Relaxed structures: amorphous Si52La25Mg23 oxide

A learned potential made each cell by melting and quenching, and DFT then relaxed it at 0 K.

A cell of the glass, with its volume free (La10Mg9O64Si20), relaxed in r2SCAN+rVV10:
103
Lattice="11.0521 0 0 0 11.0521 0 0 0 11.0521" pbc="T T T"
Si 3.311 8.557 0.075
O 3.932 7.088 0.22
Si 4.39 3.604 0.311
O 6.734 7.321 0.41
O 1.738 8.491 0.407
O 6.986 10.17 0.443
O 10.684 1.351 0.46
Si 8.289 3.335 0.787
O 4.013 9.852 0.753
O 0.758 5.507 0.885
Si 6.339 5.821 0.892
Mg 6.27 0.979 1.04
O 2.445 1.693 1.046
O 7.665 4.873 1.023
O 9.81 3.751 1.137
Si 7.045 8.749 1.254
O 7.811 2.043 1.614
La 9.889 6.468 1.737
O 8.586 8.592 1.724
O 4.041 3.581 1.937
La 2.548 6.147 2.004
La 9.523 10.851 2.023
Si 2.776 2.576 2.347
O 5.628 5.898 2.343
O 0.574 10.181 2.387
O 6.121 8.821 2.577
O 5.249 0.732 2.651
O 1.46 3.461 2.738
Mg 10.539 3.115 2.81
O 0.631 7.49 2.834
Mg 4.462 9.826 2.767
Si 1.246 8.951 3.129
O 2.88 8.679 3.202
O 3.222 1.924 3.797
O 10.258 1.542 3.918
O 7.489 4.713 3.928
Si 6.064 5.513 3.87
O 8.808 6.914 3.908
Mg 7.465 8.32 3.911
O 10.193 4.651 3.973
O 8.738 9.905 4.03
Si 4.66 1.143 4.089
O 2.607 5.844 4.32
O 4.915 4.48 4.367
Si 8.872 5.432 4.539
O 6.093 6.886 4.733
O 1.004 9.211 4.789
O 4.488 10.779 4.836
La 1.499 4.143 5.118
O 5.525 2.086 5.192
Si 10.166 1.375 5.503
La 2.764 7.679 5.631
Si 8.673 10.037 5.614
Si 5.139 3.629 5.715
O 8.784 0.598 5.987
O 7.292 9.299 6.025
O 8.766 5.49 6.134
O 0.349 0.376 6.183
Si 0.407 9.752 6.191
O 10.548 2.695 6.369
O 3.633 3.358 6.412
O 9.91 9.322 6.391
O 1.25 5.874 6.604
O 6.059 4.486 6.692
O 4.333 8.903 6.935
La 5.727 10.987 6.929
La 6.874 6.937 6.97
O 1.329 9.085 7.299
Mg 9.323 4.126 7.358
Mg 0.567 1.658 7.838
O 7.895 2.884 7.779
Si 3.629 2.852 8.019
O 4.277 1.353 8.134
Si 0.614 5.807 8.089
O 10.387 6.869 8.13
O 2.092 2.67 8.5
O 10.945 4.402 8.494
O 4.87 6.935 8.518
Si 4.58 8.532 8.5
Mg 6.535 4.139 8.623
O 8.176 8.134 8.674
O 4.514 3.947 8.797
O 8.056 5.546 8.76
O 7.438 0.553 8.917
O 5.773 9.538 8.899
O 9.911 1.569 9.009
Si 8.262 1.905 8.977
O 1.745 6.3 9.134
Si 9.012 6.826 9.123
O 0.957 0.226 9.402
O 3.292 8.96 9.473
Mg 3.677 5.757 9.636
La 0.522 8.58 9.556
Mg 7.674 9.803 9.629
Si 10.586 0.52 10.159
La 3.279 0.537 10.301
O 7.981 2.937 10.26
O 9.739 10.208 10.305
O 9.733 7.022 10.532
La 0.732 3.693 10.713
O 3 4.254 10.839
O 5.009 2.15 10.993
O 5.443 4.858 10.974

A cell of the glass, with its volume free (La10Mg9O64Si20), relaxed in r2SCAN+rVV10:
103
Lattice="11.2619 0 0 0 11.2619 0 0 0 11.2619" pbc="T T T"
O 2.509 0.364 0.079
O 4.236 3.601 0.097
Si 0.833 5.876 0.104
Si 9.601 7.579 0.21
O 11.164 4.582 0.339
O 11.217 7.263 0.443
O 3.078 8.727 0.437
O 5.666 5.658 0.464
O 8.772 6.261 0.504
O 0.217 1.556 0.659
O 2.215 5.974 0.899
O 8.285 3.583 0.957
O 9.27 8.905 1.038
La 7.228 10.237 0.955
O 7.045 1.151 1.107
La 4.292 1.202 1.251
Si 4.985 4.503 1.346
Mg 9.641 4.785 1.52
O 5.009 10.18 1.637
Si 7.415 2.562 1.829
O 5.893 3.238 1.919
Si 3.864 9.034 1.85
La 0.56 9.23 2.007
Si 0.124 1.395 2.286
O 4.448 7.626 2.363
Mg 2.929 6.39 2.625
O 10.602 11.252 2.611
O 4.177 4.888 2.676
O 1.661 1.235 2.834
O 2.687 9.631 2.807
O 10.621 2.525 3.146
O 0.897 7.159 3.197
O 9.699 5.411 3.316
O 7.775 2.275 3.39
O 7.419 10.356 3.357
O 3.92 2.071 3.51
O 6.987 5.255 3.588
Si 2.554 1.55 4.18
Si 8.412 5.467 4.305
La 9.171 0.664 4.39
Mg 10.617 4.031 4.381
O 4.983 9.417 4.377
La 5.58 3.473 4.522
La 5.468 7.034 4.564
Si 6.364 10.162 4.584
Si 1.342 6.685 4.662
O 2.938 6.912 4.665
O 1.074 5.026 4.841
Mg 3.002 9.652 4.766
O 8.209 6.986 4.969
O 0.919 9.723 4.972
O 1.645 2.568 5.146
O 2.865 0.335 5.159
O 6.163 0.384 5.242
O 8.894 4.378 5.446
O 9.767 9.088 5.462
O 7.174 9.236 5.7
Si 1.951 4.006 5.885
O 3.512 4.274 5.863
Si 8.442 8.27 5.92
O 0.474 7.271 5.953
Si 0.055 8.901 6.024
O 6.044 5.163 6.136
O 10.606 0.919 6.494
O 8.143 0.878 6.71
Si 6.518 0.999 6.709
O 6.142 2.542 6.674
O 2.943 9.305 6.706
O 4.94 7.477 6.793
La 1.633 0.084 7.134
Mg 4.338 5.529 7.141
O 1.193 4.202 7.302
O 8.615 7.842 7.454
Si 3.676 8.162 7.547
La 7.593 4.231 7.555
O 0.163 9.325 7.582
Si 9.491 1.075 7.693
O 2.772 6.79 7.815
O 5.865 0.222 7.94
Mg 0.913 6.22 7.853
O 9.443 2.631 8.233
O 10.24 5.865 8.291
Si 9.045 6.868 8.685
O 3.317 11.22 8.688
O 9.439 11.248 8.84
O 4.429 4.82 8.971
Si 4.752 0.576 9.071
O 4.024 8.582 9.102
O 4.477 2.168 9.223
O 7.784 6.018 9.189
La 0.015 3.533 9.342
Mg 10.474 9.741 9.265
O 0.871 1.366 9.389
Si 4.996 3.573 9.818
O 6.596 3.614 9.847
O 1.28 5.821 9.805
O 9.521 7.994 9.84
La 3.659 6.643 10.322
Mg 3.404 10.037 10.3
O 5.179 11.17 10.487
Si 0.983 0.564 10.806
O 0.359 10.319 10.767
Mg 7.402 5.08 10.941

A cell of the glass, with its volume free (La10Mg9O64Si20), relaxed in r2SCAN+rVV10:
103
Lattice="11.0832 0 0 0 11.0832 0 0 0 11.0832" pbc="T T T"
O 8.371 0.086 0.022
O 3.413 6.445 0.208
O 2.337 10.114 0.247
Si 1.825 6.079 0.49
O 10.493 9.651 0.489
O 1.879 1.681 0.587
O 1.107 7.517 0.684
O 7.289 8.061 0.66
Mg 3.117 8.414 0.833
La 5.847 1.53 0.928
O 10.424 1.213 1.011
Si 9.601 10.87 1.01
Si 6.244 9.213 1.094
Si 2.36 0.224 1.323
O 4.915 3.684 1.289
O 8.205 4.681 1.291
La 5.737 6.006 1.266
O 4.908 8.414 1.497
O 1.525 5.084 1.722
O 3.812 0.613 1.94
O 7.918 1.956 1.925
O 6.448 10.373 2.223
Si 8.422 3.416 2.358
O 1.301 11.026 2.507
O 9.356 10.598 2.575
O 2.536 8.503 2.72
La 0.078 8.784 2.743
O 9.946 3.45 2.824
La 3.163 3.619 2.897
Mg 0.073 4.937 3.131
O 9.83 6.605 3.129
O 6.909 6.543 3.199
O 3.833 5.989 3.292
Mg 7.708 0.317 3.391
O 7.327 3.842 3.524
O 5.869 1.556 3.624
Si 3.056 7.367 3.731
La 11.057 1.398 3.785
Si 8.384 6.824 3.808
La 4.554 10.456 3.918
O 1.252 3.62 4.185
Si 6.28 2.921 4.343
O 1.556 6.949 4.409
O 8.26 8.339 4.404
O 8.902 1.206 4.717
O 4.961 3.818 4.694
O 4.173 8.095 4.657
O 11.076 10.005 4.804
O 2.949 0.953 4.899
O 6.802 10.447 4.957
O 8.266 5.905 5.191
La 5.584 6.292 5.288
Si 7.653 9.269 5.614
O 9.525 3.533 5.658
O 7.022 2.719 5.828
O 10.839 5.539 5.762
Si 8.607 2.182 5.93
Si 0.955 6.672 5.92
Si 9.294 5.08 6.141
O 0.603 1.642 6.199
Si 2.235 1.399 6.255
Mg 0.863 3.791 6.257
Si 10.625 9.491 6.262
O 0.165 7.965 6.44
Mg 4.438 3.502 6.544
O 6.509 8.437 6.531
O 8.997 9.575 6.464
O 2.64 2.942 6.772
O 2.069 5.949 6.791
O 3.827 8.61 7.174
O 5.171 5.125 7.281
O 8.859 1.759 7.441
O 0.22 10.255 7.506
O 2.622 0.519 7.581
O 8.677 5.147 7.59
Si 5.34 8.899 7.671
Mg 10.617 0.984 7.838
O 5.083 2.189 7.821
Mg 2.177 9.682 7.77
O 5.369 10.52 7.861
La 7.098 3.648 8.314
O 0.359 3.885 8.271
Si 5.321 0.83 8.67
La 3.357 6.698 8.661
O 5.548 7.901 8.928
La 2.596 2.285 9.148
O 1.986 8.355 9.138
O 7.971 9.391 9.096
O 6.842 0.921 9.297
O 0.462 1.144 9.569
Si 0.084 4.537 9.702
Mg 7.332 7.675 9.776
O 4.322 1.054 9.938
Si 7.414 10.577 9.952
O 1.439 5.421 10.079
O 8.207 3.281 10.203
O 9.867 5.391 10.216
O 7.214 5.711 10.205
Mg 0.827 9.03 10.476
Si 8.436 4.769 10.754
O 6.049 10.166 10.819
O 0.171 3.385 10.857
Si 0.34 1.813 11.026

A cell of the glass, with its volume free (La10Mg8O63Si20), relaxed in r2SCAN+rVV10:
101
Lattice="11.1569 0 0 0 11.1569 0 0 0 11.1569" pbc="T T T"
O 0.201 10.491 0.017
O 4.686 4.754 0.056
Si 4.413 3.199 0.336
Si 8.595 4.825 0.267
O 10.169 5.159 0.312
O 10.937 8.055 0.516
Si 0.961 9.156 0.543
O 8.082 9.264 0.612
Mg 6.394 0.848 0.747
O 8.308 1.271 0.858
O 5.326 7.748 0.89
O 2.911 2.979 1.108
Mg 0.379 6.268 1.112
O 5.524 2.514 1.252
La 1.268 0.95 1.37
O 7.878 4.708 1.698
La 5.64 5.913 1.997
O 1.615 9.645 1.958
Si 8.569 9.151 2.136
O 1.891 5.131 2.239
O 5.852 0.047 2.37
Si 2.7 3.752 2.547
O 9.088 7.63 2.613
O 9.681 10.298 2.571
Mg 8.827 0.984 2.709
O 10.311 2.324 2.955
O 0.813 7.142 3.02
Mg 3.203 8.917 2.958
Mg 8.73 3.779 3.227
O 4.115 4.092 3.196
O 3.231 0.632 3.254
O 7.464 9.436 3.289
O 1.649 2.875 3.421
O 3.476 6.959 3.421
Si 2.044 6.227 3.485
Si 6.043 10.122 3.511
O 7.641 2.239 3.62
La 5.45 2.081 3.791
O 4.92 9.044 3.8
O 6.859 6.823 3.857
Si 8.484 6.914 4.027
La 11.088 8.988 4.038
Si 0.3 2.228 4.079
O 0.763 0.629 4.176
O 8.98 5.375 4.368
Si 2.34 0.083 4.453
O 2.206 9.638 4.553
O 1.817 5.456 4.894
O 6.138 11.024 4.932
O 9.138 7.881 5.152
O 11.016 2.829 5.485
La 5.22 7.303 5.522
O 2.808 0.624 5.936
O 5.476 2.77 6.12
O 6.458 5.261 6.063
Mg 8.399 4.989 6.269
O 6.8 8.812 6.277
O 3.96 5.152 6.409
Si 2.397 5.675 6.405
O 0.195 8.619 6.386
Si 6.126 10.261 6.386
O 2.586 7.344 6.518
Si 5.349 4.262 6.708
O 4.563 9.878 6.736
O 10.056 0.649 6.773
Si 10.159 2.266 6.791
O 8.736 3.086 6.797
La 9.111 9.442 7.124
Si 3.308 10.817 7.136
Si 1.483 8.351 7.276
O 1.501 5.048 7.527
O 6.893 11.102 7.495
O 2.148 9.821 7.675
O 11.006 2.711 8.115
O 8.873 5.785 8.07
La 7.049 2.134 8.192
O 3.761 0.634 8.325
O 5.586 4.097 8.303
O 6.275 6.795 8.669
O 1.172 7.59 8.676
O 10.39 9.765 8.851
La 0.299 0.486 9.038
Si 7.846 6.622 9.019
La 11.077 4.843 9.124
O 8.313 8.173 9.217
O 8.805 1.128 9.43
Mg 4.937 5.55 9.428
O 3.747 7.075 9.395
Si 3.951 0.807 9.939
Si 2.241 7.228 9.904
O 4.308 2.397 10.08
La 5.896 8.711 10.275
O 5.276 -0.001 10.444
O 8.516 3.441 10.495
O 7.78 5.942 10.542
Mg 9.615 9.042 10.489
O 2.533 0.525 10.621
O 1.519 5.96 10.609
Si 9.159 1.915 10.799
O 2.238 8.565 10.867
O 10.773 1.991 11.017

A cell of the glass, with its volume free (La10Mg9O64Si20), relaxed in r2SCAN+rVV10:
103
Lattice="11.1436 0 0 0 11.1436 0 0 0 11.1436" pbc="T T T"
Si 0.973 1.739 0.204
Si 3.605 6.49 0.239
Si 4.073 2.008 0.302
O 0.729 8.729 0.366
La 7.008 0.348 0.586
O 0.168 6.083 0.553
Si 7.823 3.882 0.655
O 4.261 0.514 0.798
O 9.161 4.833 0.849
O 4.102 7.864 0.938
O 0.923 0.343 1.009
O 6.878 6.767 0.965
La 2.856 9.894 1.114
O 0.23 2.789 1.191
O 4.701 3.028 1.308
Si 0.276 7.56 1.333
O 8.984 10.344 1.287
O 3.288 5.38 1.364
O 9.91 7.868 1.904
Mg 5.896 8.153 1.937
O 7.149 4.13 2.079
La 1.194 4.601 2.384
O 1.326 7.246 2.487
Si 9.121 9.245 2.453
O 5.444 9.981 2.518
O 7.905 1.355 2.554
La 10.258 1.082 2.851
La 4.976 4.406 2.974
La 8.278 6.12 3.025
O 7.768 8.534 3.024
O 10.38 5.206 3.496
O 5.741 6.788 3.517
O 9.843 9.98 3.732
O 2.16 9.83 3.791
O 2.827 3.444 3.871
Si 7.377 1.534 4.073
O 0.304 2.747 4.054
Si 5.572 10.334 4.07
O 6.037 2.426 4.212
Mg 1.862 7.901 4.224
O 4.288 0.054 4.623
O 6.906 11.136 4.571
Si 1.685 2.721 4.825
O 8.687 1.946 4.907
O 3.545 7.204 4.934
O 9.687 7.167 4.896
Si 5.117 7.458 4.864
Si 10.676 5.86 4.986
O 5.64 8.997 5.004
Si 2.703 10.743 5.003
O 2.122 1.158 5.073
O 1.114 6.234 5.081
O 7.396 4.773 5.334
O 4.707 4.627 5.551
La 8.557 8.979 5.672
La 4.437 2.263 5.846
Mg 2.796 5.533 5.912
Mg 8.8 3.495 6.059
O 10.252 4.805 6.127
O 1.953 3.504 6.246
Si 6.124 5.196 6.205
O 5.876 6.845 6.199
O 2.632 10.135 6.449
O 9.558 10.246 7.373
O 8.859 7.158 7.515
O 5.984 2.048 7.706
O 6.062 4.937 7.794
O 3.154 6.06 7.801
Mg 9.911 5.306 7.965
O 7.058 9.796 7.995
O 3.413 2.033 8.092
O 8.791 3.468 8.072
Mg 3.058 9.566 8.219
Mg 5.017 6.612 8.278
O 0.723 5.666 8.41
O 1.528 8.251 8.397
O 4.718 8.507 8.508
La 1.588 3.45 8.619
Si 8.52 10.28 8.601
O 4.801 10.995 8.602
Si 4.812 1.467 8.663
Mg 6.951 3.507 8.718
Si 1.921 6.727 8.685
Si 8.555 7.454 9.041
Si 5.716 9.666 8.988
O 7.003 7.069 9.43
O 8.587 0.431 9.529
Mg 9.497 2.289 9.583
O 8.963 8.946 9.553
La 0.32 10.061 9.68
O 0.293 1.572 9.845
O 10.64 4.047 9.933
O 9.459 6.354 9.851
O 2.416 10.336 9.946
O 5.108 2.103 10.128
O 2.427 6.571 10.264
O 4.885 6.052 10.368
O 7.021 4.63 10.524
O 6.192 9.717 10.508
Si 6.475 6.18 10.7
Si 10.204 5.285 10.827
O 2.501 2.372 10.984
O 8.167 2.479 11.118
